Relaxed structures: amorphous SiO2/HfO2 with an oxide layer of 75% Te and 25% Mo

Each slab has the added oxide between SiO2 below and HfO2 above. Learned potentials melted, quenched and relaxed it. DFT then relaxed only its middle, for up to 12 steps.

A slab (Hf24Mo2O114Si24Te6), relaxed in r2SCAN:
170
Lattice="10.5 0 0 0 10.5 0 0 0 31" pbc="T T F"
O 2.996 5.014 5.321
O 5.366 3.873 5.722
O 5.246 6.572 5.662
Si 4.455 5.193 6.024
O 0.257 4.085 6.285
O 7.318 8.254 6.256
Si 1.819 4.564 6.388
O 7.016 1.911 6.46
O 10.146 8.079 6.61
Si 5.887 7.631 6.746
O 3.101 0.407 6.842
O 2.465 3.141 6.91
Si 5.922 2.995 6.982
O 4.772 8.794 6.999
O 1.563 6.036 7.052
Si 8.675 8.676 7.094
O 8.685 10.321 7.143
O 2.119 8.527 7.428
Si 8.118 1.306 7.495
Si 0.922 7.451 7.491
Si 3.167 1.871 7.59
O 9.255 2.443 7.606
Si 3.418 9.474 7.575
O 4.739 2.2 7.738
Si 10.026 3.853 7.739
O 4.248 5.209 7.682
O 6.521 4.073 8.073
O 9.201 5.213 8.139
O 6.17 6.789 8.12
O 8.483 7.932 8.52
Si 5.619 5.339 8.592
O 7.323 1.287 8.909
O 0.644 3.569 8.893
O 2.486 1.594 9.045
Si 9.276 6.598 9.038
O 0.328 7.123 8.984
O 3.622 9.763 9.178
Si 3.045 0.451 10.128
O 5.214 5.245 10.121
O 8.805 3.11 10.181
Si 10.425 3.106 10.303
Si 7.699 1.928 10.366
O 0.171 1.536 10.549
O 8.792 6.247 10.521
O 6.51 2.72 11.107
O 1.882 10.306 11.073
O 8.094 0.699 11.34
O 4.061 1.016 11.27
O 0.414 4.095 11.46
Te 2.225 5.837 11.535
O 6.462 7.09 11.474
Si 5.366 5.918 11.586
O 8.547 8.615 11.623
Si 8.064 7.097 11.682
Si 0.772 0.727 11.799
O 3.96 6.57 12.028
O 2.804 4.139 12.306
Si 8.652 10.062 12.331
Si 6.369 3.231 12.642
O 5.892 4.783 12.605
O 10.222 10.314 12.584
O 1.323 1.843 12.829
Si 4.471 0.921 12.855
O 5.437 10.135 13.019
O 1.324 6.203 13.06
O 8.369 6.354 13.102
O 5.248 2.281 13.293
Te 1.268 3.663 13.393
O 7.767 3.139 13.485
O 7.899 10.033 13.754
O 3.322 0.749 13.982
O 6.274 8.05 14.328
Si 6.384 9.712 14.269
Mo 7.39 6.647 14.681
O 2.539 3.185 14.8
Si 8.237 2.912 15.042
O 9.421 1.798 15.144
Si 2.874 1.647 15.279
O 6.425 5.443 15.351
O 9.002 4.317 15.545
O 6.052 10.306 15.686
O 1.453 1.073 15.853
O 6.956 2.643 15.928
O 8.472 7.154 15.908
O 10.204 9.569 15.927
O 4 1.648 16.409
Mo 10.234 0.642 16.486
Te 10.427 4.559 16.829
Hf 5.872 1.409 17.006
O 8.32 0.584 17.217
O 10.461 2.903 17.683
O 9.399 5.355 18.158
Te 7.582 6.736 18.217
O 0.244 0.474 18.25
O 8.873 8.15 18.255
O 5.702 2.623 18.584
O 6.364 8.181 18.626
O 5.997 0.069 18.742
Hf 7.866 9.885 18.664
O 1.23 6.138 18.765
Te 0.845 7.982 18.964
Hf 10.399 1.971 19.72
O 2.425 8.296 19.89
O 8.807 0.606 20.027
O 7.974 6.256 20.014
O 3.823 0.332 20.211
O 9.17 3.639 20.229
Hf 5.045 2.068 20.305
O 3.884 3.828 20.265
Hf 0.01 5.287 20.29
O 1.147 3.6 20.357
Hf 5.261 9.317 20.37
O 10.258 7.448 20.485
O 4.643 7.322 20.707
Te 5.432 5.482 20.818
O 7.231 8.911 20.93
O 1.049 1.1 21.025
O 6.249 3.459 21.32
O 6.184 0.646 21.355
O 1.638 5.761 21.6
Hf 2.637 3.888 21.738
Hf 8.373 7.381 21.751
Hf 2.75 7.503 21.823
Hf 2.59 0.204 21.863
Hf 8.057 0.241 21.878
Hf 8.073 3.887 21.882
O 6.795 5.879 22.148
O 9.408 5.525 22.2
O 3.647 2.099 22.26
O 8.94 2.079 22.34
O 4.118 5.414 22.279
O 1.622 9.013 22.265
O 4.198 9.191 22.26
O 9.207 9.123 22.406
O 2.846 0.355 23.982
O 8.097 0.355 23.971
O 2.848 3.833 23.98
O 8.098 3.832 23.972
O 2.86 7.343 23.977
O 8.111 7.343 23.967
O 0.128 0.345 24.177
O 5.375 0.345 24.176
O 0.128 3.838 24.178
O 5.376 3.839 24.176
O 0.138 7.342 24.168
O 5.386 7.343 24.165
Hf 4.259 2.092 24.468
Hf 9.511 2.091 24.461
Hf 4.271 5.591 24.459
Hf 9.524 5.59 24.454
Hf 4.271 9.093 24.46
Hf 9.524 9.092 24.452
Hf 1.601 0.343 25.568
Hf 6.854 0.344 25.56
Hf 1.603 3.838 25.567
Hf 6.854 3.838 25.56
Hf 1.609 7.34 25.561
Hf 6.861 7.341 25.552
O 2.897 2.094 25.949
O 8.148 2.093 25.94
O 2.905 5.591 25.931
O 8.156 5.59 25.923
O 2.905 9.094 25.933
O 8.156 9.095 25.921
O 0.453 2.091 25.991
O 5.706 2.093 25.989
O 0.464 5.595 25.985
O 5.716 5.596 25.981
O 0.464 9.088 25.984
O 5.717 9.09 25.982

A slab (Hf24Mo2O114Si24Te6), relaxed in r2SCAN:
170
Lattice="10.5 0 0 0 10.5 0 0 0 30" pbc="T T F"
O 10.183 8.895 5.029
O 0.717 1.18 5.252
O 9.416 6.224 5.3
O 10.373 3.712 5.378
O 7.665 4.291 5.65
O 4.187 0.811 5.747
Si 0.645 10.102 5.724
O 5.076 3.48 5.792
Si 9.2 7.764 5.795
O 7.568 8.087 5.849
O 2.51 2.918 5.929
O 2.205 9.547 5.88
Si 9.216 4.729 5.954
Si 0.905 2.618 6.055
O 4.89 8.663 6.202
Si 3.995 2.358 6.321
Si 6.223 4.49 6.398
O 5.842 6.102 6.359
Si 3.746 9.859 6.421
Si 6.169 7.696 6.658
O 10.27 10.38 7.058
O 9.73 7.758 7.33
O 9.373 4.705 7.584
O 0.59 2.769 7.675
O 4.166 2.169 7.941
O 6.368 3.982 7.926
O 3.679 10.112 8.041
Si 9.988 9.17 8.071
O 6.127 0.39 8.223
O 3.696 4.824 8.328
O 6.428 7.874 8.281
Si 10.389 3.931 8.597
Si 4.596 0.791 8.704
O 0.977 9.071 8.692
O 8.571 9.499 8.748
O 1.051 5.043 8.792
Si 5.164 4.4 8.943
Si 7.366 0.013 9.283
Si 2.513 5.411 9.29
O 2.573 7.033 9.389
O 5.651 5.745 9.618
Si 6.188 7.205 9.72
Si 1.505 8.127 9.924
O 7.874 1.431 9.951
O 9.936 3.432 10.025
O 4.978 3.477 10.242
O 4.463 0.841 10.27
O 7.538 7.074 10.625
O 0.222 7.321 10.573
O 5.072 7.996 10.601
O 6.83 9.8 10.638
O 2.695 4.717 10.764
O 2.123 9.008 11.161
Si 3.864 3.797 11.388
Si 7.67 1.782 11.54
Si 9.815 3.673 11.613
Si 5.75 9.07 11.598
Si 4.62 1.157 11.937
O 3.442 2.345 11.915
O 8.26 3.282 11.895
O 10.29 5.149 12.048
O 6.142 1.803 12.054
Si 10.427 6.769 12.079
Si 7.535 7.055 12.252
O 4.707 10.04 12.284
O 8.59 0.778 12.445
O 0.228 2.547 12.399
O 4.48 4.721 12.602
O 9.052 7.346 12.699
Si 1.6 8.993 12.701
O 0.367 10.084 12.743
O 7.068 5.633 12.848
O 6.578 8.267 12.763
O 1.079 7.473 13.005
Te 10.158 1.142 13.561
O 4.397 1.283 13.832
Te 5.91 4.435 13.813
O 2.66 9.386 13.871
O 1.56 1.424 14.446
Te 3.109 0.493 14.862
O 5.474 6.01 14.869
O 0.476 4.698 15.183
O 4.332 3.8 15.393
O 7.416 1.241 15.595
O 8.712 6.907 15.783
Te 8.062 8.676 15.852
O 7.426 4.159 15.98
Te 4.151 5.44 16.224
O 1.261 6.872 16.595
Mo 7.424 2.521 16.736
O 6.566 7.92 16.729
Mo 0.669 5.282 16.762
Hf 7.546 6.028 17.236
O 9.092 9.235 17.303
O 2.125 4.309 17.393
O 9.394 5.071 17.509
O 5.563 5.274 17.522
O 8.831 2.437 17.803
O 6.046 2.469 17.863
O 7.939 7.208 18.881
O 0.523 2.65 19.232
O 3.8 2.652 19.209
O 7.413 4.7 19.194
O 0.472 7.857 19.244
O 3.772 7.909 19.238
O 3.766 10.38 19.221
Hf 5.444 3.884 19.347
Hf 9.408 3.884 19.298
O 0.544 5.184 19.301
O 3.821 5.16 19.331
O 7.488 10.19 19.341
O 0.431 10.348 19.276
Hf 9.217 8.996 19.369
Te 5.403 9.091 19.38
Hf 2.167 3.83 19.567
Hf 2.06 9.06 19.685
O 8.952 2.307 20.61
Hf 0.363 1.227 20.72
Hf 3.878 1.277 20.717
O 5.821 2.275 20.667
Hf 7.516 6.297 20.68
O 5.789 7.592 20.663
Hf 7.452 1.021 20.797
Hf 0.392 6.522 20.802
Hf 3.888 6.469 20.794
O 9.109 7.612 21.013
O 2.151 2.327 21.064
O 9.199 5.029 21.13
O 2.152 7.624 21.128
O 5.514 10.201 21.097
O 5.658 5.079 21.155
O 2.146 10.326 21.243
O 9.217 10.311 21.233
O 2.182 5.079 21.255
O 0.417 0.938 22.875
O 3.912 0.936 22.874
O 7.411 0.934 22.874
O 0.422 6.188 22.873
O 3.91 6.186 22.872
O 7.414 6.182 22.87
O 0.412 3.659 23.067
O 3.908 3.658 23.07
O 7.41 3.656 23.067
O 0.414 8.909 23.072
O 3.913 8.909 23.073
O 7.412 8.906 23.068
Hf 2.16 4.775 23.356
Hf 5.659 4.771 23.352
Hf 9.16 4.771 23.355
Hf 2.163 10.024 23.36
Hf 5.661 10.022 23.359
Hf 9.161 10.021 23.359
Hf 0.411 2.188 24.459
Hf 3.908 2.186 24.459
Hf 7.408 2.184 24.459
Hf 0.414 7.437 24.461
Hf 3.912 7.434 24.459
Hf 7.412 7.432 24.457
O 2.161 0.894 24.832
O 5.66 0.889 24.832
O 9.157 0.889 24.83
O 2.161 6.142 24.833
O 5.663 6.137 24.826
O 9.162 6.139 24.826
O 2.157 3.336 24.886
O 5.66 3.33 24.88
O 9.159 3.332 24.881
O 2.163 8.584 24.889
O 5.663 8.579 24.884
O 9.16 8.581 24.885

A slab (Hf24Mo2O114Si24Te6), relaxed in r2SCAN:
170
Lattice="10.5 0 0 0 10.5 0 0 0 30" pbc="T T F"
O 1.71 0.561 5.062
O 2.025 3.406 5.19
O 9.518 6.581 5.442
O 8.828 3.955 5.501
O 2.77 6.049 5.452
O 10.242 9.147 5.536
O 4.935 7.755 5.565
O 2.35 8.626 5.57
Si 1.447 2 5.783
O 10.325 1.927 5.906
Si 1.227 9.735 5.905
O 7.623 1.511 6.011
Si 3.375 7.465 6.021
O 7.717 8.217 6.117
Si 2.111 4.739 6.166
Si 9.323 7.994 6.224
Si 8.882 2.516 6.278
Si 9.522 5.212 6.285
Si 6.15 8.318 6.537
O 5.924 9.937 6.629
O 0.576 4.932 6.664
Si 6.875 0.625 7.177
O 2.175 1.933 7.24
O 3.033 4.495 7.462
O 1.116 10.161 7.495
O 3.365 7.484 7.646
O 8.635 5.38 7.652
O 9.944 7.774 7.73
O 8.842 2.826 7.876
O 5.944 7.46 7.917
O 8.086 10.448 8.022
O 5.98 1.523 8.169
Si 1.67 0.915 8.393
Si 8.258 4.146 8.627
Si 4.543 7.228 8.735
O 0.167 1.33 8.946
O 6.67 3.954 8.851
Si 3.454 4.428 9.014
Si 9.272 0.467 9.167
Si 5.846 2.635 9.341
O 4.313 3.108 9.327
Si 9.573 8 9.276
O 4.321 5.767 9.388
O 2.586 0.545 9.639
O 8.027 7.607 9.633
O 9.799 9.536 9.71
O 4.365 8.411 9.808
O 2.211 4.28 10.044
O 9.073 4.395 9.978
O 8.553 1.293 10.329
O 10.488 7.121 10.292
O 6.257 2.163 10.834
Si 7.413 7.825 11.114
Si 4.861 9.062 11.186
O 6.472 9.143 11.175
Si 2.711 0.6 11.266
Si 1.969 3.58 11.492
Si 9.47 4.114 11.507
O 4.182 10.468 11.535
Si 7.675 1.768 11.614
O 0.386 3.351 11.649
O 6.519 6.542 11.556
O 2.695 2.15 11.693
Si 10.049 7.088 11.863
O 8.683 7.957 12.111
O 1.626 10.249 12.115
O 8.314 3.203 12.161
O 9.684 5.554 12.247
O 4.348 8.032 12.347
O 2.578 4.598 12.626
O 0.663 7.848 12.727
O 7.627 0.718 12.785
Te 5.029 6.262 12.823
Si 0.936 9.343 13.298
O 10.116 10.098 13.86
O 3.194 6.617 13.988
O 5.732 6.982 14.374
O 1.625 3.079 14.494
Mo 2.08 4.724 14.485
O 0.68 5.73 14.483
O 2.014 9.126 14.532
Te 8.22 9.992 14.511
Te 3.748 8.189 14.911
O 7.536 1.06 15.367
Te 9.292 4.798 15.551
O 3.269 4.877 15.931
O 10.365 1.281 16.104
Te 1.696 0.973 16.229
O 8.739 9.213 16.199
O 9.026 6.419 16.365
O 0.332 4.286 16.512
O 3.293 7.467 16.598
O 8.423 3.671 16.83
Te 6.781 1.902 17.034
O 5.65 0.445 17.506
O 1.672 2.238 17.622
Mo 3.543 5.797 17.607
O 1.752 10.129 17.567
Hf 10.084 2.668 17.686
Hf 8.944 7.924 17.736
O 8.38 1.386 17.945
O 5.155 5.516 17.936
O 2.544 4.575 18.472
O 7.31 7.507 18.684
O 9.507 9.373 19.03
O 2.877 6.903 19.099
O 10.342 6.995 19.053
O 6.387 2.326 19.159
O 10.278 4.054 19.299
Hf 1.879 0.434 19.45
O 10.463 1.412 19.429
O 3.402 1.769 19.402
Hf 5.177 0.595 19.512
Hf 1.17 5.638 19.654
O 3.74 9.693 19.755
Hf 8.45 0.371 19.913
O 6.697 10.029 20.066
O 7.378 4.995 20.289
Hf 6.915 6.865 20.478
O 1.469 9.383 20.658
Hf 3.214 8.076 20.794
Hf 10.173 8.394 20.83
Hf 0.001 2.852 20.905
Hf 3.357 3.089 20.94
Hf 6.582 3.343 20.881
O 4.83 4.31 20.851
O 1.616 4.216 21.058
O 8.521 2.148 21.176
O 5.008 7.187 21.215
O 1.627 1.654 21.33
O 1.478 6.915 21.29
O 5.073 1.723 21.367
O 8.666 7.074 21.37
O 9.083 9.904 21.44
O 3.332 2.958 23.005
O 6.832 2.965 23.01
O 10.326 2.962 22.999
O 3.341 8.206 23
O 6.848 8.213 23.004
O 10.331 8.207 22.995
O 3.339 0.431 23.192
O 6.837 0.435 23.2
O 10.334 0.434 23.189
O 3.337 5.679 23.201
O 6.836 5.685 23.207
O 10.336 5.679 23.197
Hf 1.585 1.546 23.478
Hf 5.088 1.549 23.491
Hf 8.585 1.553 23.484
Hf 1.586 6.792 23.482
Hf 5.088 6.797 23.489
Hf 8.589 6.801 23.486
Hf 3.333 4.208 24.593
Hf 6.834 4.215 24.597
Hf 10.333 4.209 24.589
Hf 3.339 9.46 24.583
Hf 6.842 9.463 24.589
Hf 10.337 9.461 24.579
O 1.587 8.165 24.948
O 1.588 0.106 25.004
O 5.087 0.106 25.013
O 8.59 0.112 25.011
O 1.578 2.912 24.954
O 5.08 2.915 24.967
O 8.585 2.919 24.962
O 1.584 5.356 25.016
O 5.081 5.358 25.021
O 8.586 5.363 25.018
O 5.092 8.165 24.959
O 8.597 8.169 24.961

A slab (Hf24Mo2O114Si24Te6), relaxed in r2SCAN:
170
Lattice="10.5 0 0 0 10.5 0 0 0 31" pbc="T T F"
O 8.546 9.016 5.496
O 9.991 1.163 5.693
O 8.214 6.169 5.726
O 1.482 3.083 6.122
O 9.409 3.753 6.139
Si 9.007 10.452 6.248
O 6.736 4.058 6.322
Si 7.879 7.685 6.26
O 2.165 5.665 6.405
O 6.249 7.796 6.415
O 7.59 0.715 6.465
Si 10.462 2.546 6.482
Si 8.198 4.75 6.569
O 4.088 3.887 6.742
O 3.49 7.952 6.709
Si 2.477 4.132 6.89
O 5.176 10.099 6.931
Si 4.969 8.501 7.153
Si 2.273 7.023 7.303
Si 5.566 3.624 7.37
O 0.841 7.789 7.352
Si 6.334 0.602 7.483
O 9.816 9.944 7.573
O 5.664 2.043 7.683
O 8.616 7.689 7.697
O 10.492 2.224 8.065
Si 10.016 8.405 8.074
O 8.33 4.993 8.186
O 2.137 4.033 8.474
O 4.992 8.235 8.742
O 6.987 0.029 8.848
O 5.89 4.426 8.769
O 2.608 6.528 8.828
Si 7.31 4.896 9.45
Si 0.048 1.672 9.572
Si 2.328 5.15 9.635
O 10.082 8.268 9.661
O 1.002 0.384 9.784
O 9.005 1.427 9.976
O 2.596 8.966 9.981
Si 4.159 8.516 10.079
Si 7.68 0.531 10.22
O 7.181 6.269 10.315
O 7.905 3.842 10.549
O 0.755 2.682 10.604
O 3.559 4.678 10.566
O 1.015 5.222 10.622
O 6.517 1.399 10.937
O 4.899 9.687 10.941
Si 1.679 9.944 10.919
O 4.222 7.194 10.986
O 8.272 9.756 11.032
Si 9.535 8.729 11.114
Si 0.789 3.923 11.61
O 0.417 9.312 11.765
Si 7.55 6.626 11.88
O 8.926 7.477 11.932
O 2.71 0.064 12.043
Si 8.241 3.843 12.153
Si 3.674 4.365 12.152
Si 5.942 2.02 12.322
O 4.821 3.212 12.273
O 9.868 3.82 12.408
Si 4.242 10.064 12.393
Si 4.691 7.194 12.529
O 2.134 3.902 12.576
O 6.298 7.339 12.594
O 7.77 5.269 12.727
O 7.34 2.696 12.913
O 5.164 0.752 13.037
O 4.12 5.717 13.003
O 4.153 8.611 13.202
O 2.026 2.368 15.615
Te 0.68 3.915 15.733
O 7.724 9.241 15.706
O 5.553 6.055 16.073
O 10.05 5.524 16.353
Te 3.717 6.639 16.471
O 3.52 0.354 16.83
O 10.081 2.823 16.794
Te 1.756 0.992 16.926
O 1.646 7.446 16.882
O 1.881 4.62 17.021
Te 6.601 4.605 16.956
O 4.983 3.635 17.086
O 4.304 8.327 17.119
Mo 8.353 9.278 17.269
O 9.295 0.289 17.471
O 9.485 7.857 17.53
Te 0.364 6.483 17.787
O 3.711 5.911 18.195
O 7.364 2.898 18.313
O 2.157 2.207 18.376
Hf 3.489 3.917 18.41
O 6.793 5.726 18.429
O 7.007 9.428 18.404
Hf 9.129 2.123 18.482
Te 3.821 9.599 18.467
O 1.911 9.801 18.532
O 10.185 3.233 19.753
O 4.967 3.737 19.83
O 3.128 8.395 20.015
O 8.244 1.03 20.056
O 0.565 8.075 20.095
O 0.357 0.557 20.189
O 2.478 4.097 20.189
O 5.657 7.856 20.213
O 5.691 0.772 20.26
O 8.236 7.815 20.308
Hf 6.923 6.206 20.412
O 2.828 0.65 20.501
Hf 6.657 2.599 20.472
O 7.782 4.324 20.505
Hf 1.495 2.346 20.56
Mo 1.466 9.493 20.637
Hf 6.754 9.515 20.567
O 10.479 5.818 21.526
O 5.325 5.85 21.612
Hf 9.396 4.184 21.715
Hf 3.948 4.308 21.692
Hf 4.156 7.662 21.698
Hf 9.384 0.784 21.779
Hf 4.327 0.87 21.831
Hf 9.594 7.558 21.764
O 5.327 2.635 22.043
O 0.08 9.494 22.031
O 5.209 9.507 22.009
O 0.114 2.466 22.074
O 8.007 2.408 22.186
O 2.787 2.515 22.201
O 2.901 6.061 22.204
O 8.051 6.122 22.234
O 2.562 9.265 22.18
O 7.984 9.7 22.162
O 3.914 0.752 23.852
O 9.166 0.754 23.86
O 3.913 4.256 23.853
O 9.163 4.257 23.86
O 3.915 7.755 23.852
O 9.166 7.753 23.859
O 1.385 4.259 24.049
O 1.387 0.759 24.051
O 6.639 0.761 24.051
O 6.638 4.261 24.052
O 1.388 7.758 24.05
O 6.639 7.761 24.053
Hf 2.501 2.51 24.336
Hf 7.753 2.51 24.343
Hf 2.502 6.009 24.337
Hf 7.753 6.01 24.345
Hf 2.503 9.509 24.337
Hf 7.754 9.51 24.344
Hf 5.166 0.758 25.437
Hf 10.418 0.758 25.444
Hf 5.166 4.259 25.438
Hf 10.418 4.258 25.443
Hf 5.166 7.759 25.438
Hf 10.418 7.758 25.442
O 3.871 2.507 25.807
O 9.123 2.51 25.816
O 3.873 6.01 25.808
O 9.124 6.01 25.819
O 3.873 9.507 25.81
O 9.125 9.506 25.817
O 1.064 2.51 25.864
O 6.312 2.509 25.865
O 1.066 6.008 25.863
O 6.313 6.009 25.866
O 1.065 9.51 25.863
O 6.313 9.511 25.864

A slab (Hf24Mo2O114Si24Te6), relaxed in r2SCAN:
170
Lattice="10.5 0 0 0 10.5 0 0 0 30" pbc="T T F"
O 1.194 2.421 5.042
O 9.444 0.815 5.401
O 1.853 4.984 5.424
O 3.773 2.955 5.467
O 1.628 7.661 5.519
O 3.962 6.274 5.745
O 5.391 8.342 5.675
O 7.312 9.922 5.7
O 5.031 0.62 5.815
Si 2.246 3.444 5.759
O 1.341 10.381 5.82
Si 0.433 1.247 5.863
O 9.752 8.802 5.99
Si 2.404 6.354 6.114
O 6.418 5.698 6.246
Si 0.856 8.887 6.258
Si 5.823 9.786 6.289
Si 8.786 10.09 6.253
Si 4.861 2.137 6.374
O 6.269 3.005 6.386
Si 5.295 6.881 6.389
Si 6.443 4.4 7.238
O 0.125 1.775 7.367
O 2.088 3.343 7.358
O 2.34 6.485 7.743
O 4.353 1.982 7.925
O 1.108 8.76 7.855
O 5.719 9.681 7.918
O 8.699 10.322 7.868
O 5.27 7.155 7.991
O 5.158 4.375 8.234
Si 0.986 2.712 8.347
O 7.704 4.504 8.269
Si 1.553 7.498 8.757
Si 5.941 8.342 8.847
Si 4.415 3.173 9.018
O 0.121 3.906 8.994
O 7.565 8.253 9.046
O 0.276 6.638 9.209
Si 8.392 9.654 9.296
O 1.577 1.748 9.486
O 3.052 3.885 9.494
Si 7.682 4.714 9.899
Si 0.064 5.221 9.941
O 2.323 8.13 10.064
O 9.78 9.576 10.125
O 5.181 7.912 10.248
O 7.356 10.478 10.255
O 5.098 2.615 10.384
O 6.426 5.623 10.385
O 9.049 5.341 10.473
O 7.553 3.294 10.659
Si 2.693 4.351 10.991
Si 5.189 6.439 11.03
O 2.736 0.161 11.141
Si 1.813 1.507 11.064
O 1.243 5.076 11.053
O 3.847 5.5 11.244
Si 2.379 9.081 11.415
Si 6.269 2.777 11.501
Si 10.177 10.095 11.63
O 0.355 1.087 11.679
O 2.467 2.874 11.742
Si 7.245 10.476 11.893
O 0.874 9.075 12.088
O 6.682 1.434 12.268
O 3.525 8.57 12.444
O 6.131 9.444 12.408
O 8.761 10.155 12.44
O 5.532 6.902 12.553
O 5.807 3.834 12.655
Si 5.05 8.406 13.007
Te 6.966 4.842 13.899
O 9.604 4.814 14.383
O 7.799 7.839 14.455
O 5.103 8.484 14.622
O 7.397 3.213 14.854
O 1.42 3.296 15.08
O 5.697 5.284 15.145
O 2.074 10.243 15.051
O 7.034 10.45 15.102
Mo 6.944 8.826 15.567
Te 10.134 3.862 15.826
Te 3.064 2.992 15.945
O 10.484 0.641 16.393
Te 4.175 7.245 16.541
Te 9.689 7.064 16.573
Mo 1.337 10.165 16.575
Te 6.718 3.241 16.717
O 0.521 8.392 16.653
O 0.347 5.406 16.751
O 3.02 4.519 16.986
O 5.733 8.153 16.98
O 8.197 8.589 17.003
O 2.581 1.507 17.094
O 7.825 1.823 17.148
O 7.93 4.707 17.065
O 3.07 8.678 17.1
O 4.182 6.673 18.436
O 9.491 6.855 18.477
O 1.519 10.191 18.735
O 4.091 3.162 18.935
O 6.75 3.377 18.939
O 9.316 10.307 18.921
O 1.567 3.26 19.01
O 9.284 3.258 19.001
O 1.75 6.753 19.016
O 4.012 10.313 19.047
O 6.812 10.271 18.984
Hf 2.85 4.91 19.114
O 7.017 6.763 19.055
Hf 8.169 1.482 19.201
Hf 8.121 4.984 19.196
Hf 2.907 8.543 19.205
Hf 8.075 8.634 19.165
Hf 2.922 1.534 19.289
Hf 0.343 6.783 20.447
Hf 0.206 10.266 20.421
Hf 0.201 3.285 20.457
Hf 5.441 3.26 20.487
O 4.352 5.102 20.512
Hf 5.596 6.737 20.456
O 9.609 8.431 20.549
Hf 5.473 10.274 20.466
O 9.627 5.172 20.555
O 4.386 8.368 20.555
O 9.633 1.499 20.725
O 4.358 1.531 20.804
O 1.637 1.421 20.87
O 6.888 1.564 20.861
O 1.648 5.001 20.899
O 6.896 4.976 20.917
O 6.884 8.543 20.912
O 1.647 8.598 20.872
O 0.501 3.27 22.569
O 5.75 3.269 22.571
O 0.499 6.772 22.568
O 5.749 6.772 22.57
O 0.499 10.272 22.568
O 5.749 10.269 22.568
O 3.028 3.263 22.766
O 8.278 3.264 22.766
O 3.028 6.761 22.765
O 8.278 6.762 22.767
O 3.028 10.263 22.765
O 8.278 10.263 22.765
Hf 1.914 1.513 23.054
Hf 7.165 1.512 23.053
Hf 1.915 5.013 23.053
Hf 7.165 5.014 23.055
Hf 1.915 8.513 23.052
Hf 7.165 8.513 23.054
Hf 4.501 3.262 24.155
Hf 9.752 3.263 24.155
Hf 4.5 6.762 24.154
Hf 9.751 6.763 24.153
Hf 4.501 10.261 24.153
Hf 9.751 10.263 24.154
O 0.546 1.518 24.527
O 5.796 1.514 24.526
O 0.546 5.018 24.524
O 5.796 5.017 24.526
O 0.547 8.518 24.524
O 5.796 8.517 24.527
O 3.356 1.512 24.579
O 8.606 1.513 24.578
O 3.355 5.012 24.58
O 8.606 5.013 24.582
O 3.355 8.511 24.578
O 8.606 8.513 24.579
